Relaxed structures from a DFT study of randomly placed Si atoms on Rh sites in RhSi (Pnma); 6.0 per 100 lattice sites, or 12% of the Rh sites

They can include metastable forms, forms that only their symmetry keeps from distorting, and reference structures, such as a clean host or a free molecule. Many lattices were held, and may come from another functional. Learned potentials proposed many of the starting structures, and made any amorphous part.

A periodic cell (88 Rh and 112 Si atoms), relaxed in PBEsol with the lattice free:
200
Lattice="-5.4182 13.4978 -0.0089 -10.8627 -6.7542 -6.0769 -5.4095 -3.3814 12.1171" pbc="T T T"
Si -14.344 2.488 -5.477
Si -10.768 -2.441 -5.039
Rh -10.794 -5.888 -4.856
Rh -13.378 4.346 -4.329
Rh -13.488 7.486 -4.261
Rh -13.545 0.718 -4.215
Rh -13.507 -2.683 -4.147
Si -11.837 -0.836 -3.47
Si -11.865 2.434 -3.456
Si -11.828 9.216 -3.479
Si -11.667 -4.186 -3.413
Si -11.804 5.994 -3.408
Si -9.793 -5.945 -2.652
Si -9.817 -2.445 -2.679
Si -15.238 4.111 -2.726
Si -15.286 0.823 -2.575
Si -9.851 0.836 -2.622
Si -9.818 7.567 -2.565
Si -9.814 4.17 -2.443
Rh -8.208 -4.161 -1.856
Si -13.747 -4.092 -1.913
Rh -13.63 -0.855 -1.858
Rh -8.141 -0.836 -1.885
Rh -8.169 2.479 -1.85
Rh -13.587 2.55 -1.863
Rh -13.682 5.809 -1.842
Rh -8.159 5.851 -1.819
Rh -7.939 9.25 -1.798
Rh -5.405 -0.809 -1.267
Rh -10.838 9.292 -1.268
Rh -10.891 -0.851 -1.243
Rh -16.278 2.549 -1.153
Rh -10.892 2.475 -1.229
Rh -5.445 2.531 -1.215
Rh -5.467 5.818 -1.211
Si -16.326 5.854 -1.227
Rh -10.891 5.87 -1.24
Si -10.707 -4.269 -1.106
Si -7.114 -2.457 -0.474
Si -12.624 0.83 -0.462
Si -18.047 4.027 -0.507
Si -12.601 7.553 -0.537
Si -12.691 -5.837 -0.412
Si -12.643 -2.424 -0.419
Si -7.147 0.828 -0.438
Si -1.645 0.885 -0.367
Si -12.606 4.177 -0.413
Si -7.197 4.157 -0.427
Si -7.227 7.442 -0.376
Si -7.246 11.032 -0.376
Si -14.607 -0.832 0.396
Si -9.137 -0.816 0.363
Si -9.119 2.496 0.416
Si -3.73 2.503 0.442
Si -9.193 9.27 0.412
Si -8.862 -4.19 0.506
Si -3.65 -0.8 0.535
Si -14.525 2.489 0.455
Si -14.526 5.901 0.467
Si -9.129 5.854 0.466
Si -3.745 5.855 0.482
Si -14.706 -4.191 0.655
Rh -10.8 -2.737 1.048
Rh -10.801 -5.752 1.057
Rh -10.84 7.508 1.123
Rh -5.378 10.724 1.077
Rh -16.272 -2.458 1.234
Rh -5.369 -2.436 1.18
Rh -16.501 0.763 1.248
Rh -5.361 0.789 1.206
Rh -10.846 0.861 1.187
Rh -10.872 4.194 1.234
Rh -5.41 4.19 1.181
Rh -16.404 4.283 1.24
Rh -5.405 7.705 1.151
Rh -13.498 -5.902 1.837
Rh -13.55 -2.478 1.794
Rh -8.094 -2.4 1.789
Rh -13.595 0.77 1.81
Rh -8.097 0.803 1.812
Rh -8.144 4.147 1.808
Rh -13.645 4.2 1.805
Rh -13.514 7.549 1.814
Rh -8.136 7.735 1.921
Rh -2.626 1.053 2.022
Si -18.858 4.446 2.028
Rh -8.109 10.742 1.995
Si -6.508 12.574 2.304
Si -11.808 -0.905 2.399
Si -6.474 5.916 2.511
Si -11.814 9.295 2.465
Si -11.856 -4.201 2.592
Si -6.444 -0.814 2.637
Si -17.095 2.523 2.64
Si -11.878 2.517 2.576
Si -6.401 2.502 2.564
Si -11.911 5.824 2.571
Si -17.077 6.125 2.639
Si -17.344 -0.968 2.708
Si -6.313 9.243 2.686
Si -10.031 7.365 3.321
Si -15.236 -5.91 3.433
Si -9.885 -2.582 3.379
Si -15.244 0.766 3.448
Si -4.508 0.779 3.447
Si -9.821 0.93 3.385
Si -4.58 4.347 3.372
Si -9.717 -5.859 3.474
Si -15.342 -2.495 3.543
Si -4.592 -2.449 3.455
Si -9.922 4.196 3.504
Si -15.372 4.241 3.56
Rh -19.005 2.789 4.026
Si -8.473 9.134 3.961
Rh -13.563 -7.746 4.135
Rh -13.598 -4.093 4.169
Rh -8.129 -4.051 4.166
Rh -13.426 -0.92 4.213
Rh -13.638 2.6 4.182
Rh -8.122 2.562 4.23
Rh -13.612 5.759 4.238
Rh -8.207 5.806 4.191
Rh -8.247 -0.898 4.281
Rh -2.528 -0.87 4.269
Rh -5.289 2.565 4.829
Rh -10.816 9.138 4.84
Rh -10.867 -4.342 4.908
Rh -5.416 -0.807 4.892
Rh -16.355 2.319 4.921
Rh -10.892 2.436 4.871
Rh -5.485 5.894 4.851
Rh -16.259 -7.357 5.029
Rh -16.286 -4.41 4.956
Rh -16.365 -0.66 4.967
Si -10.833 -0.74 4.965
Rh -16.289 6.139 4.961
Rh -10.919 6.079 5.018
Si -7.086 7.608 5.311
Si -12.759 -5.889 5.45
Si -18.274 0.863 5.362
Si -12.812 7.614 5.427
Si -17.945 -2.6 5.646
Si -12.527 -2.591 5.621
Si -7.045 -2.508 5.645
Si -12.708 0.912 5.592
Si -7.15 0.863 5.6
Si -17.866 4.216 5.592
Si -12.486 4.171 5.601
Si -7.125 4.178 5.639
Si -14.437 -4.107 6.428
Si -9.067 -4.063 6.41
Si -14.441 -0.943 6.411
Si -14.515 2.605 6.415
Si -9.051 9.47 6.371
Si -14.381 -7.678 6.495
Si -3.637 -0.792 6.469
Si -19.998 2.519 6.459
Si -9.143 2.486 6.453
Si -14.423 5.793 6.528
Si -9.031 5.76 6.467
Si -8.899 -0.825 6.625
Si -16.262 0.778 7.047
Si -10.806 -5.905 7.123
Rh -10.759 -2.35 7.129
Rh -10.85 0.638 7.144
Si -10.989 7.649 7.112
Rh -16.221 -2.528 7.213
Rh -16.197 4.212 7.213
Rh -5.266 -2.461 7.304
Rh -5.378 0.77 7.269
Rh -10.802 4.201 7.252
Si -8.086 7.691 7.628
Rh -13.468 -5.849 7.77
Rh -13.723 0.855 7.819
Rh -13.601 7.689 7.813
Rh -8.046 -2.623 7.915
Rh -13.488 -2.534 7.871
Rh -8.1 0.963 7.927
Rh -13.506 4.079 7.917
Rh -8.093 4.085 7.898
Si -11.969 5.851 8.434
Si -11.765 -4.085 8.634
Si -11.823 2.395 8.599
Si -11.844 -0.849 8.679
Si -6.442 -0.808 8.677
Si -6.346 2.519 8.691
Si -11.763 9.345 8.689
Si -9.908 4.002 9.442
Si -9.838 -2.502 9.501
Si -9.83 0.8 9.519
Si -9.658 7.63 9.49
Si -9.708 -5.888 9.671
Si -4.626 -2.43 9.715
Rh -8.113 -0.951 10.313
Rh -8.145 2.6 10.345
Rh -8.381 5.691 10.335
Rh -8.1 -4.134 10.375
Rh -10.816 9.168 10.919
Si -10.866 5.811 11.138
Si -7.324 0.83 11.643

A periodic cell (88 Rh and 112 Si atoms), relaxed in PBEsol with the lattice free:
200
Lattice="10.878 0.0143 6.0479 5.4238 -0.0298 -12.0689 -0.0013 16.9079 0.037" pbc="T T T"
Rh 5.475 0.88 -10.876
Rh 5.447 7.605 -10.874
Rh 5.453 4.146 -10.822
Rh 5.422 10.963 -10.848
Rh 5.461 14.31 -10.822
Rh 8.227 10.959 -10.212
Rh 8.171 0.617 -10.124
Rh 8.159 4.399 -10.131
Rh 8.174 7.41 -10.097
Rh 8.162 14.561 -10.038
Si 9.728 2.547 -9.562
Si 4.382 2.549 -9.465
Si 4.521 5.887 -9.481
Si 4.38 9.285 -9.527
Si 4.419 12.599 -9.459
Si 4.458 16.046 -9.489
Si 9.837 9.238 -9.383
Si 9.815 12.711 -9.441
Si 6.319 0.937 -8.68
Si 6.299 4.054 -8.552
Si 6.289 7.735 -8.647
Si 6.382 10.953 -8.642
Si 11.75 14.195 -8.462
Si 6.238 14.25 -8.542
Si 11.849 7.688 -8.378
Si 8.036 5.89 -8.023
Si 7.953 16.042 -7.954
Rh 8.095 2.512 -7.871
Rh 8.083 9.28 -7.818
Rh 8.104 12.71 -7.797
Rh 10.94 2.546 -7.253
Rh 10.615 5.906 -7.258
Rh 11.161 16.112 -7.263
Rh 5.633 5.933 -7.233
Rh 5.362 9.325 -7.205
Rh 5.369 12.533 -7.177
Rh 5.475 16.174 -7.163
Rh 5.373 2.31 -7.051
Rh 10.831 12.443 -7.055
Rh 10.839 9.51 -7.044
Si 3.489 0.813 -6.588
Si 9.149 0.812 -6.491
Si 3.79 4.27 -6.452
Si 14.594 7.563 -6.497
Si 3.64 10.946 -6.452
Si 14.588 10.956 -6.48
Si 9.228 14.372 -6.473
Si 14.599 0.996 -6.364
Si 9.164 4.105 -6.428
Si 14.555 4.292 -6.427
Si 3.719 7.572 -6.426
Si 9.171 7.738 -6.408
Si 8.96 10.984 -6.422
Si 3.761 14.311 -6.437
Si 14.639 14.255 -6.437
Si 12.565 5.889 -5.67
Si 12.693 12.77 -5.657
Si 7.231 2.593 -5.603
Si 7.058 9.172 -5.604
Si 12.74 9.159 -5.592
Si 7.099 12.764 -5.588
Si 7.174 15.965 -5.517
Si 12.481 2.578 -5.424
Si 7.127 5.918 -5.396
Si 12.612 16.09 -5.353
Si 5.405 0.875 -4.891
Rh 10.919 7.52 -4.879
Si 11.033 10.961 -4.859
Rh 10.859 0.78 -4.846
Rh 5.48 4.232 -4.817
Rh 10.885 4.283 -4.816
Rh 5.449 7.565 -4.753
Rh 5.438 14.349 -4.799
Rh 10.911 14.47 -4.825
Rh 5.52 10.955 -4.727
Rh 2.655 0.787 -4.279
Rh 13.47 11.016 -4.26
Rh 7.997 0.82 -4.232
Rh 13.62 0.909 -4.178
Rh 8.201 4.204 -4.227
Rh 2.772 4.328 -4.159
Rh 13.602 4.289 -4.23
Rh 13.64 7.464 -4.236
Rh 2.728 7.558 -4.195
Rh 8.186 7.631 -4.191
Rh 2.757 10.962 -4.177
Rh 2.682 14.309 -4.164
Rh 8.184 14.345 -4.167
Rh 13.627 14.332 -4.234
Si 8.012 10.939 -4.085
Si 9.919 2.509 -3.461
Si 9.998 9.181 -3.456
Si 9.999 12.761 -3.453
Si 4.409 2.62 -3.387
Si 4.461 5.921 -3.364
Si 9.902 5.927 -3.413
Si 4.404 9.241 -3.424
Si 4.409 12.663 -3.41
Si 4.4 15.964 -3.376
Si 9.843 16.079 -3.365
Si 11.906 0.843 -2.576
Si 6.451 4.249 -2.595
Si 11.913 7.554 -2.613
Si 11.824 4.236 -2.52
Si 6.459 7.554 -2.478
Si 6.436 14.323 -2.536
Si 11.835 14.405 -2.513
Si 6.405 0.903 -2.396
Si 6.188 10.956 -2.428
Si 12.036 10.955 -2.361
Rh 8.114 9.466 -1.964
Rh 8.128 12.443 -1.988
Rh 8.144 2.568 -1.852
Rh 2.695 2.487 -1.778
Rh 13.559 2.672 -1.793
Rh 8.141 5.848 -1.817
Rh 13.659 5.898 -1.784
Rh 2.687 6 -1.771
Rh 13.571 9.197 -1.825
Rh 13.552 12.754 -1.795
Rh 13.581 15.94 -1.816
Rh 2.617 16.015 -1.779
Rh 2.724 9.179 -1.749
Rh 2.697 12.772 -1.725
Rh 8.115 16.035 -1.714
Rh 10.869 5.989 -1.191
Rh 10.86 9.232 -1.225
Rh 10.851 12.635 -1.182
Rh 5.39 16.009 -1.151
Rh 5.389 2.751 -1.083
Rh 5.397 12.682 -1.064
Rh 10.874 2.352 -1.049
Rh 5.444 5.784 -0.992
Rh 5.429 9.221 -0.99
Rh 10.846 16.235 -1.024
Si 9.214 14.284 -0.643
Si 3.666 0.789 -0.452
Si 9.268 4.186 -0.474
Si 9.143 7.627 -0.505
Si 3.545 10.975 -0.486
Si 9.047 0.856 -0.433
Si 3.504 4.265 -0.44
Si 9.234 10.959 -0.436
Si 3.676 7.554 -0.34
Si 3.691 14.401 -0.298
Si 7.379 9.334 0.299
Si 7.297 12.655 0.306
Si 7.245 2.472 0.351
Si 7.431 5.839 0.424
Si 1.639 5.945 0.443
Si 12.635 5.96 0.423
Si 12.705 15.887 0.432
Si 1.63 16.054 0.439
Si 1.779 2.54 0.538
Si 12.759 2.712 0.463
Si 12.625 9.249 0.468
Si 1.74 9.261 0.525
Si 12.593 12.652 0.484
Si 7.13 16.167 0.527
Si 1.753 12.728 0.552
Si 11.147 0.866 1.035
Rh 5.419 0.911 1.113
Si 5.533 4.195 1.055
Rh 10.929 4.302 1.185
Rh 10.843 7.58 1.216
Si 5.609 7.68 1.206
Rh 10.928 10.913 1.198
Si 5.425 11.002 1.164
Rh 10.698 14.349 1.242
Rh 5.575 14.372 1.284
Rh 8.013 7.659 1.779
Rh 8.122 10.94 1.786
Rh 8.148 4.052 1.886
Si 8.213 14.161 1.86
Rh 8.145 1.011 1.97
Si 10.054 2.573 2.522
Si 4.569 5.938 2.513
Si 9.902 16.187 2.518
Si 9.844 5.929 2.58
Si 9.939 9.27 2.611
Si 10.037 12.513 2.637
Si 4.61 16.058 2.595
Si 6.181 0.973 3.311
Si 6.356 4.33 3.455
Si 11.894 4.301 3.468
Si 11.804 7.599 3.462
Si 11.932 10.946 3.517
Si 6.504 10.998 3.499
Si 11.787 14.364 3.496
Si 11.88 0.871 3.598
Si 8.101 2.546 4.128
Rh 8.053 5.936 4.143
Rh 8.139 12.734 4.101
Rh 8.148 9.311 4.191
Si 8.135 16.46 4.206
Rh 10.826 2.638 4.82
Rh 10.666 16.067 4.836
Rh 10.805 5.883 4.859
Rh 10.873 9.304 4.867
Rh 10.867 12.652 4.876

A periodic cell (88 Rh and 112 Si atoms), relaxed in PBEsol with the lattice free:
200
Lattice="5.4746 -10.0807 -6.0606 -10.95 -10.0646 -0.0275 -5.4753 6.6764 -12.0496" pbc="T T T"
Si -8.982 -10.89 -17.573
Rh -10.912 -12.412 -17.107
Rh -5.46 -9.161 -16.921
Rh -5.47 -5.96 -16.85
Rh -8.179 -9.093 -16.291
Rh -2.696 -5.895 -16.257
Rh -2.697 -2.649 -16.331
Si -11.95 -10.933 -15.563
Si -6.499 -10.9 -15.614
Si -6.468 -4.201 -15.563
Si -0.939 -4.213 -15.602
Si -6.466 -7.539 -15.427
Si -9.957 -12.591 -14.726
Si -9.961 -9.238 -14.73
Si -4.555 -9.176 -14.692
Si -9.977 -5.927 -14.694
Si -4.431 0.772 -14.723
Si -4.477 -5.937 -14.604
Si -4.448 -2.52 -14.65
Rh -8.248 -10.943 -13.974
Rh -2.737 -0.852 -13.954
Rh -13.717 -7.611 -13.949
Rh -8.256 -4.234 -13.903
Rh -2.728 -4.22 -13.924
Rh -8.085 -14.305 -13.841
Rh -2.645 -7.581 -13.8
Rh -8.23 -7.493 -13.846
Rh -10.978 -10.916 -13.346
Rh -5.493 -10.847 -13.268
Rh -10.983 -7.609 -13.311
Rh -11.081 -4.292 -13.273
Rh -5.49 -4.196 -13.334
Rh 0.041 -4.192 -13.304
Si -0.083 -7.465 -13.183
Rh -5.455 -0.75 -13.166
Rh -5.497 2.185 -13.125
Rh -5.465 -7.77 -13.05
Si -7.375 -9.259 -12.576
Si -1.696 -2.556 -12.562
Si -7.276 -12.506 -12.525
Si -1.817 -9.374 -12.483
Si -12.671 -9.276 -12.529
Si -12.635 -6.007 -12.483
Si -7.169 -5.858 -12.498
Si -1.782 -5.738 -12.461
Si -12.692 -2.51 -12.53
Si -7.18 -2.548 -12.517
Si -7.353 0.736 -12.454
Si -7.18 4.082 -12.457
Si -3.677 -11.007 -11.786
Si -9.274 -10.974 -11.728
Si -9.258 -7.469 -11.67
Si -3.716 -4.179 -11.719
Si -3.554 -1.028 -11.705
Si -3.607 2.586 -11.681
Si -9.194 -14.308 -11.622
Si 1.824 -7.622 -11.608
Si -3.611 -7.428 -11.57
Si -9.186 -4.188 -11.643
Si -9.189 2.496 -11.564
Si -14.844 -4.225 -11.481
Si -9.377 -0.838 -11.529
Rh -5.411 -12.827 -11.094
Si -5.185 0.718 -11.082
Rh 0.087 -6.003 -10.983
Rh -10.878 -9.263 -10.862
Si -5.507 -9.26 -10.896
Rh -0.045 -9.099 -10.908
Rh -5.398 -5.774 -10.915
Rh -10.937 -2.6 -10.9
Rh -5.437 -2.647 -10.892
Rh 0.038 -2.512 -10.898
Rh -5.434 4.053 -10.865
Rh -10.911 -5.875 -10.832
Rh -8.171 -12.554 -10.297
Rh -2.671 -12.528 -10.316
Rh -13.664 -2.633 -10.256
Rh -2.791 0.81 -10.297
Rh -13.647 -5.853 -10.244
Rh -8.167 -5.892 -10.234
Rh -2.641 -5.752 -10.197
Rh -2.697 -2.617 -10.239
Rh -8.192 -2.371 -10.177
Rh -8.173 -16.087 -10.125
Si -8.306 -9.253 -10.134
Si -2.708 -9.193 -10.126
Rh -8.19 0.632 -10.084
Si -6.379 -11.121 -9.573
Si -6.264 -0.866 -9.605
Si -6.532 -14.241 -9.515
Si -0.873 -10.985 -9.526
Si -11.96 -7.582 -9.491
Si -6.404 -7.414 -9.5
Si -11.97 -4.239 -9.532
Si -6.516 -4.189 -9.46
Si -0.952 -4.165 -9.476
Si -1.041 -0.89 -9.488
Si -6.534 2.392 -9.538
Si -0.937 -7.421 -9.432
Si -4.468 -15.824 -8.724
Si -9.96 -12.556 -8.701
Si -4.372 -12.607 -8.704
Si -10.1 -2.544 -8.661
Si 0.929 -9.37 -8.602
Si -9.883 -6.017 -8.624
Si -4.443 -5.82 -8.637
Si 0.927 -5.743 -8.596
Si -4.463 -2.565 -8.597
Si -4.519 0.819 -8.615
Si -4.457 4.24 -8.625
Si -10.174 -9.271 -8.535
Si -4.659 -9.201 -8.488
Rh -2.779 -10.684 -8.078
Si -8.199 -0.976 -8.064
Rh -2.757 -14.309 -7.963
Rh -8.236 -10.778 -8.014
Rh -8.246 -7.789 -7.98
Rh -8.279 -14.166 -7.913
Rh -2.71 -7.678 -7.901
Si 2.796 -7.545 -7.921
Rh -8.367 -4.174 -7.883
Rh -2.763 -4.175 -7.81
Rh -2.784 -0.805 -7.828
Rh -2.826 2.429 -7.838
Rh -5.525 -14.179 -7.309
Rh -5.491 -11.036 -7.315
Rh -5.525 -7.444 -7.262
Rh -5.551 -0.855 -7.252
Si -5.358 -17.558 -7.181
Rh -10.997 -11.028 -7.242
Rh -0.074 -11.039 -7.227
Rh -10.985 -7.531 -7.176
Rh -5.532 -4.228 -7.243
Rh -0.049 -4.092 -7.219
Si -0.029 -7.591 -7.146
Si -11.013 -4.292 -7.084
Si -7.288 -5.934 -6.555
Si -1.715 -15.897 -6.521
Si -7.255 -15.765 -6.528
Si -1.791 -12.589 -6.525
Si -7.259 -12.533 -6.501
Si 3.693 -9.425 -6.513
Si -7.168 -9.287 -6.476
Si -7.182 -2.588 -6.491
Si -1.822 -9.351 -6.402
Si -12.804 -6.009 -6.42
Si -1.857 -5.834 -6.45
Si -1.812 -2.507 -6.417
Si -1.728 0.791 -6.435
Si -3.761 -14.241 -5.711
Si -9.225 -10.922 -5.686
Si -3.765 -7.554 -5.664
Si 1.688 -10.991 -5.613
Si -3.766 -10.914 -5.602
Si -9.203 -7.662 -5.617
Si 1.926 -7.577 -5.553
Si -3.745 -4.243 -5.559
Si 1.707 -4.116 -5.583
Si -3.747 -0.811 -5.553
Si -9.005 -4.224 -5.545
Rh -5.43 -16.08 -5.035
Rh 0.036 -9.087 -4.993
Rh 0.023 -6.051 -4.989
Rh -10.929 -5.679 -4.951
Rh -5.478 -12.637 -4.893
Rh -5.435 -9.208 -4.904
Rh -5.473 -5.899 -4.859
Rh -5.424 -2.555 -4.865
Rh -10.926 -9.329 -4.845
Rh 0.005 -2.534 -4.786
Rh -2.736 -12.624 -4.286
Rh -8.199 -5.998 -4.275
Rh 2.78 -5.82 -4.293
Rh -8.207 -12.435 -4.164
Rh -2.719 -2.533 -4.209
Rh -8.17 -9.392 -4.146
Rh -2.709 -9.085 -4.125
Rh -2.715 -6.09 -4.094
Rh -2.716 0.914 -4.052
Si -6.35 -10.947 -3.566
Si -11.765 -7.507 -3.628
Si -6.456 -14.301 -3.547
Si -6.48 -7.581 -3.473
Si -1.055 -4.306 -3.524
Si -6.485 -4.203 -3.501
Si -0.894 -7.575 -3.395
Si -1.012 -0.902 -3.404
Si -4.601 -9.357 -2.625
Si -9.981 -9.213 -2.62
Si -4.613 -5.74 -2.641
Si 0.855 -2.735 -2.565
Si -4.477 -2.575 -2.623
Si -8.301 -11.042 -1.98
Si -2.989 -7.571 -1.966
Rh -8.275 -7.507 -1.811
Rh -2.743 -4.216 -1.809
Rh -2.777 -0.98 -1.819
Rh -5.427 -7.535 -1.266
Rh -5.502 -4.126 -1.199
Rh 0.086 -0.881 -1.19
